Relaxed crystal structures

La2NiO4 (Cmce), relaxed in HSE06:
{"group": "Cmce", "cell": {"a": 5.456, "b": 12.375, "c": 5.622}, "sites": [["La", "8f", 0, 0.1365, 0.4855], ["Ni", "4a", 0, 0, 0], ["O", "8e", 0.25, 0.4852, 0.25], ["O", "8f", 0, 0.1783, 0.0581]]}

RbNiAsO4 (R-3), relaxed in HSE06:
{"group": "R-3", "cell": {"a": 5.027, "c": 29.802}, "sites": [["Rb", "6c", 0, 0, 0.2108], ["Ni", "6c", 0, 0, 0.3345], ["As", "6c", 0, 0, 0.0577], ["O", "6c", 0, 0, 0.1137], ["O", "18f", 0.0089, 0.347, 0.6271]]}

LiNiSbO4 (P4122), relaxed in HSE06:
{"group": "P4_122", "cell": {"a": 6.05, "c": 8.507}, "sites": [["Li", "4c", 0.2443, 0.2443, 0.375], ["Ni", "4a", 0, 0.2391, 0], ["Sb", "4b", 0.5, 0.2361, 0], ["O", "8d", 0.0255, 0.2598, 0.7557], ["O", "8d", 0.264, 0.477, 0.9853]]}
